Relaxed structures from a DFT study of an As dangling bond (backed by two Ga and one Al) near the interface of Al2O3 on As-terminated GaAs(001)

They can include metastable forms and reference structures, such as a clean host or a free molecule. Learned potentials proposed many of the starting structures, and made any amorphous part.

A periodic cell (Al112As112Ga96H7O156, charge -1), relaxed in HSE06:
483
Lattice="11.3358 11.3358 0 -11.3358 11.3358 0 -0.0883 -0.3394 31.3893" pbc="T T T"
As -1.69 3.478 0.024
As 1.637 6.949 0.037
As -1.696 14.818 0.04
As -7.714 14.861 0.233
As -3.786 7.337 0.294
As 3.629 14.864 0.267
As 1.124 17.857 0.257
As -3.788 18.674 0.304
As 0.868 11.747 0.377
As -10.46 11.755 0.372
As -1 10.018 0.538
H 0.053 16.805 0.508
As -1.003 21.374 0.547
As 4.854 10.147 0.741
As -6.461 10.164 0.733
As -4.755 11.937 0.905
As 6.563 11.923 0.903
Ga -2.695 5.313 1.36
Ga -2.748 16.64 1.387
Ga 2.697 5.386 1.545
Ga -0.142 2.577 1.61
Ga 0.189 8.012 1.629
Ga -0.155 13.859 1.613
Ga -5.949 14.044 1.714
Ga 5.399 14.024 1.739
Ga 2.719 16.622 1.689
Ga 0.051 19.42 1.791
Ga -5.425 8.188 1.868
Ga 5.895 8.179 1.881
Ga -8.566 11.039 1.864
Ga 2.758 11.01 1.876
Ga -2.739 10.941 2.055
Ga 8.585 10.967 2.065
As -1.402 6.709 3.031
As 4.257 6.731 3.042
As -4.254 15.326 2.988
As 7.1 15.335 2.968
As 4.251 18.089 3.04
As 1.369 3.924 3.082
As 1.333 15.2 3.147
As -1.479 18.033 3.111
As 1.437 9.477 3.221
As 1.457 20.838 3.233
As -7.192 12.526 3.257
As -1.387 12.503 3.285
As 4.134 12.514 3.264
As 9.958 12.528 3.271
As -4.171 9.548 3.437
As 7.16 9.555 3.437
Ga -0.034 5.314 4.521
Ga -5.665 16.688 4.499
Ga 5.678 16.674 4.482
Ga 2.893 8.091 4.589
Ga 0.03 10.972 4.612
Ga -5.714 11.056 4.639
Ga 5.619 11.057 4.645
Ga -8.606 13.928 4.638
Ga -2.914 13.921 4.558
Ga 8.423 13.933 4.556
Ga -0.051 16.645 4.555
Ga 2.884 19.426 4.608
Ga 0.016 22.334 4.613
Ga -2.719 8.05 4.655
Ga 2.732 13.891 4.676
Ga -2.767 19.403 4.708
As -1.459 3.951 6.005
As -4.261 6.705 6.007
As 1.416 6.702 5.983
As -7.103 9.581 6.025
As -1.378 9.56 6.043
As 4.231 9.578 6.027
As -9.94 12.428 6.049
As -4.272 12.47 6.019
As 7.067 12.476 6.015
As -7.091 15.304 5.99
As -1.471 15.274 6.023
As 4.246 15.305 5.988
As -4.28 18.037 6.046
As 1.41 18.037 5.995
As -1.378 20.907 6.048
As 1.388 12.404 6.071
Ga -0.053 2.504 7.432
Ga 2.823 5.338 7.448
Ga 0.039 8.137 7.431
Ga -5.659 8.169 7.421
Ga 5.66 8.174 7.44
Ga -2.841 11.003 7.415
Ga 8.493 11.014 7.42
Ga -0.055 13.83 7.442
Ga -5.701 13.875 7.428
Ga 5.639 13.877 7.428
Ga 0.034 19.481 7.438
Ga -2.859 5.323 7.463
Ga -8.515 11.004 7.458
Ga 2.824 10.99 7.47
Ga -2.862 16.657 7.48
Ga 2.828 16.671 7.452
As -1.42 6.755 8.848
As 1.391 3.906 8.854
As 4.234 6.77 8.87
As -4.255 9.589 8.851
As 1.411 9.556 8.876
As 7.081 9.594 8.854
As -7.088 12.437 8.856
As -1.449 12.411 8.876
As 4.25 12.438 8.855
As 9.891 12.421 8.873
As -4.284 15.247 8.887
As 1.392 15.24 8.855
As 7.057 15.252 8.881
As -1.419 18.093 8.854
As 4.244 18.109 8.861
As 1.413 20.902 8.871
Ga -0.031 5.323 10.275
Ga -2.837 8.163 10.274
Ga 2.821 8.166 10.315
Ga -5.658 11.031 10.276
Ga -0.029 10.963 10.277
Ga 5.679 11.035 10.278
Ga -8.52 13.835 10.284
Ga -2.869 13.828 10.302
Ga 2.818 13.834 10.284
Ga 8.469 13.833 10.301
Ga -5.681 16.697 10.288
Ga -0.028 16.659 10.277
Ga 5.658 16.698 10.285
Ga -2.838 19.502 10.277
Ga 2.827 19.506 10.306
Ga -0.029 22.305 10.275
As -1.488 3.957 11.709
As -4.237 6.748 11.72
As 1.393 6.717 11.709
As -7.088 9.623 11.685
As -1.461 9.572 11.726
As 4.248 9.623 11.684
As -9.938 12.383 11.671
As -4.244 12.409 11.75
As 1.398 12.381 11.669
As 7.094 12.414 11.749
As -7.099 15.285 11.693
As -1.487 15.291 11.707
As 4.24 15.286 11.691
As -4.238 18.084 11.719
As 1.398 18.056 11.705
As -1.46 20.912 11.725
Ga -0.079 2.459 13.013
Ga -0.08 13.791 13.011
Ga -0.071 8.094 13.107
Ga -5.638 8.231 13.07
Ga 5.698 8.232 13.069
Ga -8.496 11.021 13.135
Ga 2.841 11.02 13.134
Ga -5.644 13.91 13.103
Ga 5.694 13.912 13.103
Ga -0.07 19.432 13.104
Ga -2.883 5.338 13.242
Ga 2.811 5.32 13.156
Ga -2.838 10.985 13.216
Ga 8.499 10.989 13.215
Ga -2.883 16.673 13.24
Ga 2.813 16.657 13.153
As 1.365 3.783 14.436
As 1.367 15.116 14.431
As 4.305 6.821 14.485
As 1.384 9.51 14.453
As -7.078 12.537 14.49
As 4.259 12.537 14.489
As 4.304 18.157 14.488
As 1.382 20.847 14.454
As -4.296 9.552 14.624
As 7.041 9.555 14.622
As -1.379 12.432 14.551
As 9.956 12.435 14.551
As -1.429 6.74 14.669
As -4.293 15.231 14.687
As 7.044 15.232 14.688
As -1.429 18.078 14.666
Ga -0.107 5.048 15.908
Ga 2.838 8.184 15.892
Ga 0.113 10.974 15.918
Ga -5.676 11.144 15.915
Ga 5.661 11.145 15.915
Ga -0.108 16.382 15.9
Ga 2.836 19.522 15.894
Ga 0.112 22.314 15.917
Ga -8.539 13.845 15.996
Ga 2.797 13.842 15.995
Ga -5.841 16.66 16.022
Ga 5.497 16.661 16.023
Ga -2.794 8.235 16.135
Ga -2.797 13.771 16.098
Ga 8.54 13.773 16.101
Ga -2.796 19.573 16.134
As 1.936 6.083 16.988
As 1.935 17.413 16.984
As -7.65 10.212 17.152
As -1.781 10.182 17.157
As 3.69 10.209 17.153
As 9.551 10.186 17.154
As 3.686 4.379 17.432
As -9.464 11.943 17.402
As 1.874 11.938 17.403
As 3.687 15.711 17.43
As -1.197 3.597 17.515
As -4.271 6.68 17.519
As -1.199 14.936 17.508
As -4.279 18.021 17.518
As -4.298 12.363 17.563
As 7.039 12.365 17.564
H -5.391 13.446 17.753
H 5.944 13.447 17.751
H 1.493 6.374 18.4
H 1.478 17.691 18.397
Al -2.628 5.202 18.606
Al -2.631 16.544 18.594
Al -1.307 9.837 19.424
Al -1.311 21.18 19.422
Al 4.226 10.249 19.506
Al -7.112 10.256 19.503
O -1.6 6.104 19.716
Al -4.951 7.385 19.731
Al 6.38 7.381 19.738
O -1.6 17.445 19.703
O -0.449 8.326 19.965
O -6.29 8.717 20.005
O 5.043 8.712 20.012
O -0.451 19.67 19.956
O -2.937 10.126 20.124
O 8.395 10.125 20.128
O -6.042 11.618 20.095
O 5.297 11.612 20.099
O -3.149 4.328 20.165
O -8.778 10.298 20.182
O 2.559 10.287 20.184
O -3.15 15.668 20.153
O 2.218 18.81 20.246
O 2.217 7.465 20.273
Al -4.071 11.46 20.283
Al 7.263 11.458 20.293
O -8.619 13.318 20.285
O 2.721 13.311 20.277
Al 1.175 9.057 20.418
O 0.057 10.641 20.429
Al -9.863 11.901 20.437
Al 1.474 11.891 20.426
O -5.865 14.58 20.438
O 5.474 14.572 20.434
Al 1.174 20.403 20.403
O 0.053 21.986 20.427
O -6.22 6.249 20.461
O 5.115 6.249 20.48
O 0.254 1.958 20.633
O -3.086 12.934 20.567
O 8.253 12.929 20.575
Al -6.902 13.124 20.587
Al 4.436 13.118 20.587
O 0.254 13.286 20.614
O 0.354 15.957 20.632
O 0.355 4.628 20.665
Al -7.408 7.543 20.707
Al 3.928 7.544 20.731
O 2.839 4.667 20.845
O -3.602 7.742 20.799
O 7.733 7.74 20.8
Al -4.093 14.402 20.818
Al 7.245 14.396 20.826
O 2.839 16.003 20.823
Al 1.547 17.229 20.81
Al -1.453 4.755 20.948
Al 1.551 5.893 20.864
Al -1.753 7.417 20.934
Al -1.452 16.091 20.929
Al -1.753 18.755 20.924
Al 1.528 3.258 20.984
Al 1.527 14.588 20.955
Al 4.589 16.022 21.146
Al 4.588 4.689 21.166
Al -1.358 1.655 21.306
Al -1.358 12.992 21.291
Al -3.471 9.237 21.862
Al 7.864 9.233 21.866
O -1.655 3.262 22.081
O -4.137 10.916 22.113
O 7.203 10.915 22.124
O -1.65 14.601 22.066
O -1.739 20.232 22.148
O -1.605 6.055 22.192
O -1.74 8.9 22.152
O 1.048 9.034 22.19
O -1.6 17.387 22.179
O 1.05 20.375 22.175
O 1.771 11.945 22.291
O -9.562 11.953 22.301
O -7.578 7.716 22.439
Al -0.412 10.12 22.395
O -6.939 13.031 22.355
O 4.391 13.028 22.355
Al -0.413 21.45 22.391
O 3.762 7.722 22.464
O -1.2 11.736 22.498
O 10.138 11.729 22.509
O 1.325 17.691 22.523
O 1.346 6.356 22.577
O -4.331 14.247 22.593
O 7.002 14.23 22.601
O 1.48 3.441 22.931
O -7.2 10.236 22.944
O 4.159 10.245 22.935
O 1.47 14.767 22.897
O -6.498 15.854 22.882
O 4.847 15.855 22.86
Al -7.928 11.722 23.034
Al 3.401 11.716 23.033
Al 2.067 19.24 23.02
Al 2.074 7.917 23.055
O -4.663 8.522 23.169
O 6.678 8.521 23.175
Al -6.403 8.806 23.271
Al 4.939 8.813 23.289
Al -2.778 3.053 23.431
Al -5.895 13.957 23.443
Al -2.773 14.394 23.418
Al 5.442 13.932 23.451
Al 1.346 1.791 23.595
Al 1.336 13.121 23.579
Al -3.824 11.558 23.743
Al 1.305 16.382 23.715
Al 1.327 5.054 23.785
Al 7.508 11.551 23.758
Al -1.806 5.922 23.919
Al -1.801 17.262 23.904
O -0.132 10.34 24.19
O -2.704 12.88 24.226
O 8.632 12.873 24.238
O -0.141 21.647 24.194
O -2.862 4.501 24.374
O -5.324 12.26 24.359
O 6.005 12.256 24.371
O -2.844 15.84 24.368
O -2.596 7.382 24.464
Al -1.296 11.743 24.542
Al 10.042 11.732 24.541
O -8.592 12.456 24.507
O 2.732 12.459 24.501
O -2.58 18.723 24.457
O -0.038 1.777 24.626
Al 4.582 5.049 24.634
O -2.684 10.411 24.555
O 8.652 10.406 24.563
O -0.042 13.134 24.617
Al 4.597 16.379 24.595
O 2.756 16.925 24.592
O -0.255 5.347 24.67
O 2.761 5.586 24.686
O 2.074 8.523 24.694
O -0.241 16.696 24.656
O 2.054 19.807 24.673
Al -4.602 7.656 24.818
Al 6.746 7.656 24.823
O -6.416 8.229 24.934
O -5.06 5.926 25.024
O 4.942 8.24 24.956
O -6.376 14.641 24.957
O 4.946 14.643 24.951
O -5.045 17.264 25.025
Al -2.232 8.885 25.337
Al -2.216 20.217 25.34
Al 0.775 9.542 25.414
Al 0.776 20.843 25.403
Al -3.85 4.884 25.845
Al -7.858 8.992 25.804
Al 3.497 8.96 25.841
Al -3.838 16.221 25.837
O -7.088 10.579 25.94
O 4.212 10.58 25.951
Al -5.727 11.684 25.988
Al 5.583 11.678 25.999
Al -8.476 11.866 26.191
Al 2.831 11.878 26.193
O -3.776 8.513 26.26
O 7.582 8.508 26.264
O -0.627 8.765 26.278
O -0.607 20.073 26.293
Al -0.028 1.96 26.41
O -9.418 10.327 26.392
O 1.855 10.392 26.433
Al -0.028 13.319 26.4
Al 2.732 17.356 26.382
O 4.209 5.016 26.507
Al -0.527 5.092 26.507
O 10.298 11.823 26.507
O -1.051 11.857 26.504
O 4.145 16.361 26.48
Al -0.52 16.454 26.495
O -2.36 5.598 26.615
Al 2.764 5.98 26.569
O -2.351 16.952 26.606
Al -6.576 14.691 26.729
Al 4.723 14.707 26.726
O 1.702 1.846 26.819
O -6.873 12.825 26.829
O 4.442 12.837 26.834
O 1.701 13.229 26.812
O -4.355 11.374 26.921
O 6.956 11.366 26.929
O -0.744 3.435 26.974
O 1.107 5.573 26.974
O 3.168 7.687 27.021
O -0.73 14.802 26.969
O -4.754 15.143 26.957
O 6.54 15.158 26.959
O 1.135 16.942 26.957
O 3.167 19.006 26.963
Al -3.632 8.389 27.986
Al 7.712 8.389 27.989
Al -0.24 8.688 28.093
Al -0.223 20.006 28.111
Al -1.023 11.648 28.272
Al 10.322 11.625 28.277
Al -2.521 5.626 28.394
O -7.551 14.46 28.398
O 3.766 14.483 28.415
Al -2.512 16.988 28.385
O -3.922 6.725 28.485
O -3.925 18.065 28.492
Al 1.713 2.329 28.563
O 1 7.607 28.634
O -1.946 8.6 28.608
Al 6.926 11.44 28.644
Al -4.399 11.459 28.633
Al 1.717 13.696 28.557
O -0.789 16.852 28.644
O -1.93 19.919 28.62
O -0.132 1.741 28.714
O -0.808 5.471 28.669
O 0.163 10.339 28.673
Al -6.887 12.722 28.741
Al 4.437 12.718 28.739
O -0.14 13.104 28.711
Al -4.52 14.9 28.734
Al 6.789 14.893 28.733
O 1.043 18.948 28.678
O 0.195 21.658 28.665
O 2.918 5.826 28.848
Al 2.963 19.036 28.756
O -2.889 4.007 28.892
Al 1.016 5.716 28.943
Al 2.899 7.694 28.853
O -2.854 15.359 28.885
Al 1.047 17.07 28.891
O -6.195 11.088 28.993
O 5.129 11.082 29.005
O 6.221 13.249 28.98
O -5.093 13.255 28.977
Al -0.78 3.52 29.072
O 1.066 3.859 29.14
O -2.55 11.342 29.104
O 8.795 11.328 29.108
O -8.671 12.207 29.055
O 2.651 12.234 29.059
Al -0.795 14.872 29.057
O 1.06 15.229 29.136
O 2.909 17.226 29.059
O -4.241 9.524 29.212
O 7.11 9.522 29.211
O -6.499 7.78 29.29
O 4.81 7.777 29.331
O 2.92 9.457 29.345
O -8.39 9.417 29.376
O -5.669 16.19 29.392
O 5.654 16.192 29.398
Al 1.729 10.754 29.542
Al 3.902 4.479 29.577
Al -9.582 10.733 29.554
Al 3.9 15.819 29.624
Al -5.232 6.564 29.739
Al 6.09 6.571 29.75
Al -6.57 9.537 29.734
Al 4.706 9.537 29.743
Al -2.548 9.72 29.954
Al 8.789 9.708 29.96
H -4.469 11.756 30.837
H 6.858 11.761 30.839
